Relaxed point defects in TiSi11N16 (Pm)

Each is one defect in a periodic cell, named by the atoms that it adds and removes. Nearby atoms may have rearranged, and its site needn't be the most stable one. Unless it was free, the lattice is the bulk crystal's, which may come from another functional.

One Si vacancy (N64Si43Ti4, charge -3, atomic moments summing to 0.7 μB), loosely relaxed in r2SCAN:
111
Lattice="3.84 5.8509 -6.6107 3.84 -5.8509 -6.6107 -11.6 0 -6.6107" pbc="T T T"
Ti -5.413 -0.078 -15.568
N -3.772 -2.804 -15.503
N -0.954 0.02 -15.362
N 3.788 -0.004 -15.393
N -3.7 0.446 -15.336
Ti -5.537 -2.981 -14.782
Ti -5.43 2.757 -14.808
Si 2.184 0.004 -14.737
Si -2.437 -2.861 -14.423
Si -2.368 0.101 -14.361
Si -2.39 2.997 -14.389
Si 5.167 -0.039 -14.333
N -2.382 -1.408 -13.449
N -2.279 1.556 -13.395
N -5.22 -0.017 -13.064
N 2.315 -0.003 -13.003
N -5.132 2.888 -12.972
N -5.231 -2.948 -12.921
Si 2.34 -1.471 -12.06
Si -5.274 -1.416 -12.11
Si -5.256 1.394 -12.11
Si 2.341 1.469 -12.067
Si -5.268 -4.407 -11.965
Si -5.278 4.347 -12.002
Si -2.254 -4.357 -11.718
Si -2.282 -1.428 -11.714
Si -2.262 1.511 -11.679
Si -2.253 4.43 -11.695
Si 5.36 -1.494 -11.618
Si 5.375 1.411 -11.607
N -1.425 -2.892 -11.248
N -6.75 -1.421 -11.164
N -1.441 0.028 -11.223
N -6.74 1.445 -11.159
N -1.423 2.972 -11.196
N -6.652 4.279 -11.139
N -3.809 -4.389 -10.998
N -6.612 -4.255 -11
N 3.697 -1.554 -11.033
N -3.865 -1.452 -11.026
N 0.938 -1.451 -11.028
N 6.005 -0.051 -11.02
N -3.856 1.465 -11.014
N 0.941 1.471 -11.027
N 3.703 1.495 -11.046
N -3.82 4.403 -11.005
Si -7.476 -2.915 -10.581
Si -7.513 0.017 -10.613
Si -7.479 2.975 -10.642
Si 0.146 -2.914 -10.515
Si 0.137 0.01 -10.516
Si 0.158 2.941 -10.502
Si -4.045 -4.369 -9.299
Si 3.452 -1.532 -9.32
Si -4.051 -1.443 -9.318
Si 3.453 1.415 -9.34
Si -4.06 1.482 -9.311
Si -4.059 4.406 -9.308
N -7.542 -2.694 -8.869
N -7.587 0.11 -8.891
N 2.641 -2.998 -8.821
N -4.797 -2.897 -8.765
N -0.066 -2.928 -8.786
N 2.64 -0.053 -8.842
N -4.833 0.02 -8.792
N -0.069 -0.002 -8.786
N -4.825 2.941 -8.772
N -0.059 2.92 -8.777
N 2.653 2.878 -8.817
N 5.021 1.379 -8.733
N -2.454 -4.378 -8.577
N -10.381 -1.594 -8.604
N 4.992 -1.578 -8.641
N -2.467 -1.447 -8.592
N -10.41 1.359 -8.619
N -2.473 1.468 -8.586
N -2.463 4.394 -8.583
Ti -9.348 -0.1 -8.152
Si -1.664 -2.911 -8.127
Si -1.663 0.009 -8.123
Si -1.663 2.93 -8.131
Si -6.266 0.054 -7.799
Si 1.312 -2.973 -7.726
Si 1.314 -0.036 -7.74
Si 1.32 2.895 -7.725
N 1.371 -4.43 -6.765
N 1.363 -1.499 -6.781
N -6.199 -1.395 -6.818
N 1.36 1.425 -6.78
N -6.235 1.518 -6.842
N 1.362 4.354 -6.768
N -1.522 -2.914 -6.396
N -1.505 -0.001 -6.387
N -1.525 2.918 -6.399
N -9.036 -0.01 -6.304
Si -1.457 -1.463 -5.434
Si -1.466 1.464 -5.442
Si 1.568 -1.503 -5.029
Si 1.558 1.435 -5.031
N 2.414 -2.959 -4.566
N -5.238 0.039 -4.635
N 2.398 -0.03 -4.572
N 2.39 2.887 -4.573
N -2.863 -1.453 -4.401
N -0.067 -1.483 -4.404
N -0.08 1.424 -4.413
N -2.869 1.477 -4.405
Si -3.673 0.013 -3.898
Si -0.33 -1.527 -2.68
Si -0.358 1.401 -2.696
N -1.17 -0.064 -2.205

One interstitial N atom (N65Si44Ti4, charge +3), loosely relaxed in r2SCAN:
113
Lattice="3.84 5.8509 -6.6107 3.84 -5.8509 -6.6107 -11.6 0 -6.6107" pbc="T T T"
Si -3.724 -0.014 -17.184
N -3.783 -0.007 -15.459
N -1.005 -0.036 -15.391
N -6.533 -1.251 -15.257
N -6.174 2.914 -15.128
Ti -5.535 -2.772 -14.801
Si 2.225 -0.045 -14.763
Ti -5.523 0.219 -14.768
Si -2.431 -2.979 -14.391
Si -2.414 -0.061 -14.385
Si 5.168 0.009 -14.36
Si -2.219 2.785 -14.396
Ti -4.585 3.773 -14.345
N -2.438 -1.518 -13.447
N -2.372 1.389 -13.417
N 2.357 -0.032 -13.037
N -5.284 -2.947 -12.934
N -5.281 0.007 -12.914
N -5.208 2.925 -12.789
Si -5.26 -4.437 -12.065
Si 2.376 -1.487 -12.08
Si 2.353 1.436 -12.132
Si -5.257 -1.483 -12.016
Si -5.247 1.433 -11.939
Si -5.303 4.372 -11.865
Si -2.254 -4.44 -11.725
Si -2.252 -1.512 -11.712
Si 5.385 -1.452 -11.659
Si -2.247 1.4 -11.674
Si 5.395 1.47 -11.703
Si -2.281 4.33 -11.663
N -1.421 -2.981 -11.272
N -1.416 2.883 -11.263
N -6.739 -4.448 -11.151
N -1.413 -0.056 -11.237
N 6.227 0.02 -11.171
N -3.86 -4.464 -11.05
N -6.749 -1.489 -11.107
N -6.758 1.415 -11.054
N 3.756 1.474 -11.098
N -3.851 -1.499 -11.018
N 0.98 -1.494 -11.047
N 3.77 -1.456 -11.039
N -3.836 1.406 -10.961
N 0.999 1.433 -11.024
N -6.791 4.365 -11.047
N -3.857 4.391 -10.948
Si -7.513 -2.98 -10.645
Si -7.552 -0.053 -10.577
Si -7.564 2.886 -10.567
Si 0.169 -2.956 -10.549
Si 0.176 -0.04 -10.532
Si 0.169 2.893 -10.522
Si 3.283 1.522 -9.465
Si -3.997 -4.467 -9.323
Si -4.002 -1.493 -9.308
Si 3.488 -1.397 -9.341
Si -4.042 1.421 -9.249
Si -4.039 4.347 -9.229
N -7.419 -3.04 -8.9
N -7.622 2.844 -8.856
N 2.569 2.966 -8.875
N -4.711 -2.981 -8.778
N -0.041 -2.939 -8.823
N 2.682 -2.857 -8.837
N -7.715 -0.188 -8.813
N -4.867 -0.063 -8.782
N -0.034 -0.009 -8.807
N 2.682 0.056 -8.83
N -4.846 2.88 -8.764
N -0.079 2.897 -8.802
N -0.023 5.814 -8.824
N 4.896 1.777 -8.718
N -2.419 -4.444 -8.645
N -2.435 -1.482 -8.619
N -2.469 1.425 -8.569
N -2.454 4.352 -8.582
Ti -9.575 0.11 -8.3
Si -1.637 -2.96 -8.178
Si -1.626 -0.027 -8.151
Si -1.659 2.889 -8.126
Si 1.321 -2.9 -7.767
Si -6.263 -0.054 -7.787
Si 1.32 0.02 -7.746
Si 1.263 2.938 -7.726
N -6.388 -1.576 -6.851
N -6.295 1.393 -6.85
N 1.398 -4.372 -6.82
N 1.403 -1.442 -6.798
N 1.397 1.473 -6.779
N 1.391 4.402 -6.787
N -1.511 -2.953 -6.447
N -9.17 -0.118 -6.405
N -1.488 -0.027 -6.423
N -1.476 2.901 -6.406
Si -1.484 -1.494 -5.515
Si -1.48 1.434 -5.488
Si 1.554 -1.477 -5.073
Si 1.53 1.473 -5.044
N -5.25 -0.062 -4.691
N 2.424 -2.932 -4.601
N 2.389 2.928 -4.556
N -0.08 -1.487 -4.468
N 2.35 -0.009 -4.47
N -2.838 -1.497 -4.414
N -2.857 1.428 -4.426
N -0.092 1.453 -4.447
Si -3.67 -0.034 -3.942
Si -0.533 -1.458 -2.832
Si -0.423 1.537 -2.773
N -1.1 0.029 -2.192
N 1.128 -1.717 -2.07
N 1.156 1.623 -2.078

One interstitial N atom (N65Si44Ti4, charge -3), loosely relaxed in r2SCAN:
113
Lattice="3.84 5.8509 -6.6107 3.84 -5.8509 -6.6107 -11.6 0 -6.6107" pbc="T T T"
Si -3.73 -0.02 -17.136
N -3.872 -0.027 -15.43
N 3.78 0.005 -15.43
N -1.044 -0.005 -15.328
Ti -5.562 -2.889 -14.739
Si 2.196 0 -14.747
Ti -5.779 0.127 -14.695
Ti -5.756 2.793 -14.718
Si -2.465 -2.929 -14.369
Si -2.539 -0.006 -14.38
Si 5.168 0.028 -14.353
Si -2.532 2.928 -14.379
N -7.103 1.442 -14.118
N -2.46 -1.475 -13.408
N -2.47 1.462 -13.417
N 2.337 -0.007 -13.029
N -5.282 -2.929 -12.853
N -5.159 -0.02 -12.836
N -5.178 2.935 -12.843
Si 2.396 -1.463 -12.091
Si 2.381 1.459 -12.068
Si -5.249 -1.456 -11.952
Si -5.262 1.459 -11.985
Si -5.256 4.374 -11.956
Si -5.304 -4.392 -11.946
Si -2.295 -4.391 -11.669
Si -2.286 -1.471 -11.678
Si 5.435 -1.476 -11.741
Si -2.292 1.46 -11.689
Si -2.288 4.39 -11.677
N 6.359 -0.085 -11.393
Si 5.42 1.461 -11.42
N -1.435 -2.934 -11.235
N -1.447 -0.009 -11.246
N -1.447 2.929 -11.246
N 0.965 -1.47 -11.074
N 3.801 -1.492 -11.084
N 0.916 1.459 -11.111
N 3.707 1.458 -11.052
N -6.749 -4.39 -11.005
N -6.707 -1.452 -11.018
N -6.709 1.461 -11.027
N -6.71 4.376 -11.018
N -3.876 -4.393 -10.947
N -3.848 -1.5 -10.93
N -3.851 1.462 -10.938
N -3.853 4.414 -10.934
Si -7.525 0.005 -10.567
Si 0.157 0.001 -10.563
Si -7.526 2.917 -10.565
Si 0.158 2.918 -10.564
Si -7.566 -2.908 -10.533
Si 0.166 -2.929 -10.539
N 5.475 1.472 -9.58
Si 3.45 -1.463 -9.383
Si -4.092 -4.392 -9.228
Si -4.068 -1.475 -9.226
Si -4.056 1.461 -9.241
Si 3.718 1.459 -9.196
Si -4.071 4.394 -9.229
N 2.645 -2.941 -8.889
N 2.649 -0.011 -8.939
N 2.657 2.932 -8.932
N -7.705 -2.894 -8.824
N -0.06 -2.934 -8.819
N -7.631 0.019 -8.849
N -0.063 0.002 -8.841
N -7.631 2.905 -8.848
N -0.061 2.921 -8.842
N -4.882 -2.926 -8.717
N -4.846 -0.001 -8.717
N -4.847 2.922 -8.716
N -2.482 -4.391 -8.574
N -2.47 -1.465 -8.563
N 4.974 -1.467 -8.625
N -10.405 1.462 -8.622
N -2.465 1.46 -8.563
N -2.47 4.385 -8.567
Si -1.644 -2.931 -8.136
Ti -9.401 -0.036 -8.129
Si -1.636 -0.003 -8.141
Si -1.635 2.924 -8.142
Si -6.305 0 -7.76
Si 1.351 0.003 -7.825
Si 1.353 2.92 -7.824
Si 1.327 -2.958 -7.742
N 1.354 -1.443 -6.859
N 1.365 1.461 -6.851
N 1.355 4.366 -6.858
N 1.369 -4.39 -6.773
N -6.3 -1.454 -6.797
N -6.296 1.46 -6.795
N -1.502 -2.926 -6.418
N -1.482 0 -6.415
N -1.482 2.919 -6.416
N -9.124 -0.002 -6.244
Si -1.443 -1.47 -5.48
Si -1.444 1.459 -5.473
Si 1.597 -1.453 -5.133
Si 1.586 1.461 -5.114
N 2.523 -2.843 -4.79
N -5.275 0.002 -4.624
N 2.436 0.012 -4.627
N 2.436 2.909 -4.627
N -2.873 -1.461 -4.463
N -0.037 -1.443 -4.473
N -2.869 1.459 -4.457
N -0.042 1.459 -4.454
Si -3.673 -0.002 -3.929
Si -0.382 -1.469 -2.771
Si -0.356 1.46 -2.743
N -1.19 0.007 -2.275
N 1.147 -1.464 -2.021

One interstitial N atom (N65Si44Ti4, charge +2, atomic moments summing to 0.7 μB), loosely relaxed in r2SCAN:
113
Lattice="3.84 5.8509 -6.6107 3.84 -5.8509 -6.6107 -11.6 0 -6.6107" pbc="T T T"
Si -3.724 -0.016 -17.176
N -3.798 -0.004 -15.455
N -1.009 -0.035 -15.383
N -6.546 -1.268 -15.255
N -6.116 2.924 -15.219
Ti -5.544 -2.78 -14.791
Si 2.227 -0.044 -14.762
Ti -5.559 0.226 -14.763
Si -2.441 -2.979 -14.389
Si -2.432 -0.055 -14.387
Si 5.173 0.011 -14.369
Si -2.222 2.791 -14.388
Ti -4.622 3.758 -14.379
N -2.444 -1.516 -13.445
N -2.371 1.389 -13.411
N 2.363 -0.031 -13.037
N -5.28 -2.949 -12.924
N -5.279 0.003 -12.903
N -5.212 2.921 -12.791
Si -5.256 -4.442 -12.055
Si 2.379 -1.488 -12.084
Si 2.361 1.437 -12.124
Si -5.259 -1.482 -12.01
Si -5.255 1.435 -11.945
Si -5.305 4.368 -11.874
Si -2.259 -4.442 -11.722
Si -2.258 -1.512 -11.71
Si 5.391 -1.454 -11.671
Si -2.255 1.401 -11.671
Si 5.397 1.469 -11.7
Si -2.288 4.331 -11.664
N -1.423 -2.981 -11.274
N -1.426 2.884 -11.256
N -1.42 -0.057 -11.233
N 6.234 0.013 -11.19
N -6.737 -4.451 -11.146
N -6.746 -1.49 -11.1
N 0.977 -1.494 -11.056
N 3.759 1.471 -11.091
N -3.857 -4.456 -11.035
N -3.852 -1.501 -11.009
N 3.774 -1.46 -11.046
N -6.755 1.414 -11.04
N -3.842 1.404 -10.957
N 0.984 1.432 -11.046
N -6.786 4.362 -11.036
N -3.86 4.39 -10.943
Si -7.508 -2.983 -10.634
Si 0.168 -2.956 -10.553
Si -7.556 -0.054 -10.571
Si -7.563 2.885 -10.563
Si 0.173 -0.038 -10.541
Si 0.168 2.894 -10.534
Si 3.339 1.524 -9.434
Si -3.998 -4.464 -9.311
Si -4.006 -1.492 -9.298
Si 3.484 -1.399 -9.348
Si -4.049 1.419 -9.247
Si -4.044 4.349 -9.228
N -7.39 -3.048 -8.898
N 2.666 -2.856 -8.856
N -7.628 2.843 -8.853
N 2.572 2.969 -8.898
N -4.699 -2.98 -8.755
N -0.046 -2.941 -8.828
N -7.728 -0.197 -8.812
N -4.873 -0.062 -8.774
N -0.036 -0.009 -8.814
N 2.678 0.055 -8.847
N -4.848 2.881 -8.755
N -0.078 2.898 -8.812
N -0.023 5.814 -8.829
N 4.904 1.751 -8.667
N -2.417 -4.444 -8.637
N -2.434 -1.48 -8.615
N -2.471 1.424 -8.568
N -2.456 4.354 -8.579
Ti -9.608 0.092 -8.272
Si -1.637 -2.959 -8.172
Si -1.624 -0.027 -8.15
Si -1.657 2.889 -8.131
Si 1.318 -2.901 -7.772
Si -6.284 -0.059 -7.786
Si 1.325 0.02 -7.758
Si 1.276 2.94 -7.747
N 1.393 -4.371 -6.823
N -6.381 -1.573 -6.843
N 1.398 -1.442 -6.805
N -6.3 1.393 -6.846
N 1.395 1.476 -6.795
N 1.391 4.401 -6.8
N -1.5 -2.952 -6.443
N -9.152 -0.109 -6.374
N -1.48 -0.029 -6.422
N -1.478 2.901 -6.411
Si -1.473 -1.494 -5.504
Si -1.474 1.434 -5.491
Si 1.56 -1.474 -5.076
Si 1.537 1.472 -5.059
N -5.256 -0.06 -4.683
N 2.437 -2.932 -4.619
N 2.394 2.926 -4.57
N -0.071 -1.484 -4.458
N 2.366 -0.003 -4.514
N -0.086 1.456 -4.454
N -2.852 -1.497 -4.436
N -2.859 1.428 -4.436
Si -3.671 -0.036 -3.948
Si -0.478 -1.454 -2.8
Si -0.421 1.538 -2.777
N -1.11 0.034 -2.21
N 1.141 1.629 -2.07
N 1.125 -1.664 -2.01

One interstitial N atom (N65Si44Ti4, charge -2, atomic moments summing to 0.7 μB), loosely relaxed in r2SCAN:
113
Lattice="3.84 5.8509 -6.6107 3.84 -5.8509 -6.6107 -11.6 0 -6.6107" pbc="T T T"
Si -3.715 -0.017 -17.16
N -3.834 -0.023 -15.448
N 3.78 0.004 -15.419
N -1.03 -0.004 -15.343
Ti -5.555 -2.904 -14.754
Si 2.193 -0.001 -14.743
Ti -5.685 0.086 -14.736
Ti -5.684 2.834 -14.737
Si -2.456 -2.929 -14.375
Si -2.501 -0.005 -14.383
Si -2.501 2.927 -14.383
Si 5.162 0.023 -14.345
N -7.06 1.458 -14.197
N -2.453 -1.472 -13.416
N -2.46 1.461 -13.422
N 2.334 -0.007 -13.022
N -5.277 -2.93 -12.87
N -5.202 -0.013 -12.856
N -5.202 2.932 -12.856
Si 2.386 -1.463 -12.082
Si 2.361 1.459 -12.07
Si -5.289 -4.391 -11.961
Si -5.255 -1.46 -11.967
Si -5.257 1.46 -11.983
Si -5.255 4.379 -11.967
Si -2.285 -4.391 -11.676
Si -2.282 -1.47 -11.683
Si 5.421 -1.474 -11.72
Si -2.285 1.46 -11.692
Si -2.282 4.39 -11.683
Si 5.388 1.46 -11.47
N 6.328 -0.064 -11.341
N -1.434 -2.931 -11.235
N -1.446 -0.008 -11.244
N -1.446 2.928 -11.244
N 0.966 -1.469 -11.058
N 3.791 -1.485 -11.07
N -6.729 1.461 -11.061
N 0.918 1.46 -11.091
N -6.747 -4.39 -11.034
N -3.869 -4.392 -10.959
N -6.721 -1.456 -11.045
N 3.697 1.458 -11.043
N -6.721 4.377 -11.045
N -3.853 -1.488 -10.949
N -3.851 1.459 -10.95
N -3.853 4.406 -10.948
Si -7.53 0.002 -10.571
Si 0.153 -0.001 -10.552
Si -7.531 2.919 -10.571
Si 0.154 2.921 -10.552
Si -7.555 -2.913 -10.55
Si 0.164 -2.929 -10.531
N 5.431 1.462 -9.475
Si 3.453 -1.466 -9.369
Si -4.078 -4.391 -9.241
Si -4.064 -1.472 -9.24
Si -4.055 1.46 -9.247
Si 3.63 1.46 -9.227
Si -4.064 4.392 -9.24
N 2.653 -2.938 -8.863
N -7.624 0.015 -8.856
N 2.647 -0.015 -8.914
N -7.624 2.908 -8.855
N 2.648 2.935 -8.914
N -7.674 -2.904 -8.838
N -0.06 -2.933 -8.809
N -0.066 0.001 -8.828
N -0.065 2.921 -8.828
N -4.87 -2.927 -8.732
N -4.848 -0.002 -8.734
N -4.849 2.922 -8.734
N -2.478 -4.391 -8.574
N -2.47 -1.465 -8.568
N 4.997 -1.463 -8.636
N -10.407 1.46 -8.632
N -2.468 1.46 -8.564
N -2.47 4.385 -8.569
Si -1.647 -2.93 -8.132
Ti -9.395 -0.026 -8.143
Si -1.642 -0.003 -8.134
Si -1.642 2.923 -8.135
Si -6.296 0 -7.764
Si 1.337 0 -7.805
Si 1.338 2.922 -7.805
Si 1.322 -2.953 -7.734
N 1.363 -4.39 -6.758
N -6.292 -1.457 -6.805
N 1.36 -1.448 -6.838
N -6.289 1.461 -6.802
N 1.377 1.461 -6.836
N 1.361 4.37 -6.838
N -1.506 -2.925 -6.411
N -1.486 -0.002 -6.408
N -1.486 2.92 -6.408
N -9.117 -0.002 -6.26
Si -1.453 -1.469 -5.471
Si -1.455 1.459 -5.467
Si 1.582 -1.456 -5.11
Si 1.572 1.46 -5.096
N 2.488 -2.866 -4.732
N -5.274 0.001 -4.624
N 2.427 0.009 -4.615
N 2.427 2.912 -4.615
N -0.048 -1.448 -4.459
N -2.874 -1.462 -4.447
N -2.869 1.46 -4.442
N -0.054 1.459 -4.445
Si -3.676 -0.002 -3.92
Si -0.386 -1.465 -2.758
Si -0.364 1.46 -2.737
N -1.187 0.007 -2.252
N 1.158 -1.467 -2.026

One interstitial Ti atom (N64Si44Ti5, charge +4), loosely relaxed in r2SCAN:
113
Lattice="3.84 5.8509 -6.6107 3.84 -5.8509 -6.6107 -11.6 0 -6.6107" pbc="T T T"
Si -3.619 0.001 -17.269
N -3.633 0.001 -15.556
N -0.943 0.001 -15.404
N 3.802 0.002 -15.414
Ti -5.378 0 -15.007
N -6.769 -1.347 -14.917
N -6.781 1.347 -14.899
Ti -5.549 -2.914 -14.802
Ti -5.551 2.915 -14.8
Si 2.207 0 -14.741
Si -2.414 -2.925 -14.419
Si -2.329 0.001 -14.401
Si 5.169 0.001 -14.37
Si -2.415 2.927 -14.418
N -2.437 -1.46 -13.468
N -2.437 1.462 -13.468
N -5.225 -2.94 -12.959
N -5.418 0 -13.031
N 2.391 0 -13.005
N -5.224 2.94 -12.959
Si -5.214 -1.484 -12.051
Si 2.385 -1.464 -12.078
Si -5.212 1.484 -12.052
Si 2.386 1.463 -12.078
Si -5.205 -4.39 -12.015
Si -5.205 4.392 -12.016
Si -2.229 -4.386 -11.723
Si -2.238 -1.466 -11.731
Si 5.395 -1.455 -11.659
Si -2.237 1.467 -11.731
Si 5.396 1.457 -11.659
Si -2.229 4.387 -11.723
N -1.4 -2.916 -11.264
N -6.795 -1.443 -11.258
N -1.408 0.001 -11.291
N -6.799 1.441 -11.267
N -1.4 2.917 -11.264
N -6.733 -4.371 -11.169
N -6.733 4.372 -11.172
N -3.817 -4.374 -11.01
N 1.016 -1.457 -11
N 3.789 -1.455 -11.01
N -3.847 -1.437 -11.039
N 6.232 0.001 -11.049
N -3.847 1.436 -11.039
N 1.018 1.458 -10.998
N 3.79 1.454 -11.009
N -3.818 4.373 -11.01
Si -7.537 -2.938 -10.627
Si -7.505 -0.001 -10.554
Si 0.162 0 -10.565
Si -7.538 2.939 -10.631
Si 0.178 -2.926 -10.529
Si 0.178 2.927 -10.528
Si 3.413 -1.506 -9.353
Si 3.409 1.505 -9.354
Si -4.011 -4.381 -9.294
Si -4.049 -1.463 -9.304
Si -4.048 1.464 -9.304
Si -4.01 4.382 -9.294
N 2.666 -2.963 -8.859
N -7.622 -2.934 -8.906
N -7.595 0.002 -8.88
N -7.619 2.936 -8.91
N 2.665 2.964 -8.86
N -4.858 -2.927 -8.836
N -0.043 -2.912 -8.793
N -4.861 0.001 -8.838
N -0.094 0.002 -8.834
N -4.857 2.928 -8.836
N -0.042 2.915 -8.792
N -10.366 -1.471 -8.713
N 2.687 -0.001 -8.723
N -10.366 1.47 -8.714
N -2.446 -4.384 -8.576
N -2.48 -1.47 -8.588
N -2.48 1.471 -8.587
N -2.446 4.385 -8.575
Ti -9.365 0 -8.156
Si -1.642 -2.925 -8.131
Si -1.687 0 -8.148
Si -1.641 2.925 -8.131
Si 1.331 -2.961 -7.764
Si -6.24 0.001 -7.784
Si 1.199 -0.001 -7.758
Si 1.332 2.964 -7.764
N -6.257 -1.467 -6.852
Ti 3.954 0.006 -6.878
N -6.256 1.47 -6.853
N 1.415 -4.4 -6.775
N 1.509 -1.455 -6.811
N 1.518 1.454 -6.813
N 1.415 4.402 -6.775
N -1.448 -2.925 -6.4
N -1.438 0 -6.426
N -1.446 2.924 -6.4
N -9.07 0.001 -6.305
Si -1.472 -1.46 -5.475
Si -1.473 1.459 -5.475
Si 1.545 -1.485 -5.052
Si 1.545 1.485 -5.051
N -5.243 0.001 -4.659
N 2.505 0 -4.745
N 2.387 -2.937 -4.545
N -0.059 -1.446 -4.451
N -0.058 1.445 -4.452
N 2.386 2.939 -4.546
N -2.849 -1.461 -4.423
N -2.85 1.462 -4.423
Si -3.669 0.001 -3.924
Si -0.366 -1.441 -2.753
Si -0.365 1.442 -2.753
N -1.144 0.001 -2.218

One interstitial Ti atom (N64Si44Ti5, charge +3, atomic moments summing to 0.9 μB), loosely relaxed in r2SCAN:
113
Lattice="3.84 5.8509 -6.6107 3.84 -5.8509 -6.6107 -11.6 0 -6.6107" pbc="T T T"
Si -3.596 0.001 -17.277
N -3.611 0.004 -15.568
N -0.938 0.001 -15.416
N 3.794 0.002 -15.4
Ti -5.41 -0.001 -15.157
N -6.701 -1.391 -15.028
N -6.7 1.39 -15.028
Ti -5.525 -2.925 -14.819
Ti -5.525 2.924 -14.819
Si 2.199 0.001 -14.734
Si -2.403 -2.927 -14.433
Si -2.33 0.002 -14.414
Si 5.159 0.001 -14.352
Si -2.403 2.93 -14.433
N -2.416 -1.462 -13.477
Ti -7.51 -0.004 -13.469
N -2.416 1.466 -13.477
N -5.385 -0.001 -13.079
N -5.208 -2.933 -12.97
N 2.369 0 -12.998
N -5.207 2.932 -12.971
Si -5.207 -1.468 -12.081
Si 2.372 -1.464 -12.069
Si -5.208 1.467 -12.081
Si 2.372 1.463 -12.068
Si -5.199 -4.387 -12.039
Si -5.2 4.386 -12.04
Si -2.226 -4.385 -11.73
Si -2.233 -1.465 -11.739
Si -2.233 1.467 -11.739
Si -2.226 4.387 -11.729
Si 5.385 -1.464 -11.642
Si 5.385 1.464 -11.642
N -1.401 -2.916 -11.261
N -6.803 -1.426 -11.292
N -1.406 0.001 -11.285
N -6.803 1.427 -11.291
N -1.402 2.918 -11.261
N -6.732 -4.368 -11.201
N -6.732 4.369 -11.201
N -3.844 -1.433 -11.051
N -3.844 1.432 -11.052
N -3.816 -4.376 -11.022
N 1.007 -1.457 -10.987
N 3.772 -1.454 -11.008
N 6.229 0 -11.021
N 1.007 1.458 -10.988
N 3.772 1.452 -11.007
N -3.816 4.375 -11.023
Si -7.529 -2.928 -10.648
Si -7.531 0.001 -10.565
Si -7.529 2.93 -10.648
Si 0.171 -2.924 -10.512
Si 0.159 0.001 -10.543
Si 0.171 2.926 -10.512
Si -4.007 -4.382 -9.307
Si -4.041 -1.461 -9.318
Si 3.42 -1.502 -9.34
Si -4.041 1.462 -9.319
Si 3.421 1.501 -9.339
Si -4.007 4.384 -9.307
N -7.591 -2.912 -8.931
N -7.58 0.003 -8.885
N -7.591 2.918 -8.932
N 2.655 -2.95 -8.829
N -4.842 -2.926 -8.845
N -0.05 -2.914 -8.779
N -4.849 0.001 -8.845
N -0.083 0.002 -8.811
N -4.842 2.927 -8.845
N -0.05 2.918 -8.779
N 2.656 2.95 -8.828
N -10.389 -1.474 -8.681
N 2.71 0 -8.682
N -10.388 1.473 -8.681
N -2.448 -4.384 -8.578
N -2.475 -1.467 -8.592
N -2.475 1.468 -8.593
N -2.448 4.385 -8.578
Ti -9.364 -0.001 -8.184
Si -1.649 -2.923 -8.124
Si -1.681 0.001 -8.136
Si -1.649 2.924 -8.124
Si -6.23 0.002 -7.794
Si 1.317 -2.947 -7.736
Si 1.218 0.001 -7.726
Si 1.317 2.949 -7.736
N -6.238 -1.466 -6.859
N -6.239 1.47 -6.859
N 1.405 -4.401 -6.758
N 1.458 -1.457 -6.776
N 1.455 1.459 -6.776
N 1.405 4.402 -6.758
N -1.472 -2.925 -6.392
N -1.469 0 -6.409
N -1.473 2.924 -6.392
N -9.056 0 -6.327
Si -1.485 -1.461 -5.459
Si -1.485 1.461 -5.459
Si 1.524 -1.473 -5.02
Si 1.524 1.473 -5.021
N -5.242 0.001 -4.657
N 2.426 0 -4.62
N 2.381 -2.932 -4.534
N 2.381 2.933 -4.535
N -2.861 -1.462 -4.406
N -0.085 -1.458 -4.425
N -2.861 1.463 -4.406
N -0.085 1.456 -4.425
Si -3.674 0.001 -3.91
Si -0.381 -1.449 -2.725
Si -0.381 1.449 -2.725
N -1.157 0 -2.197
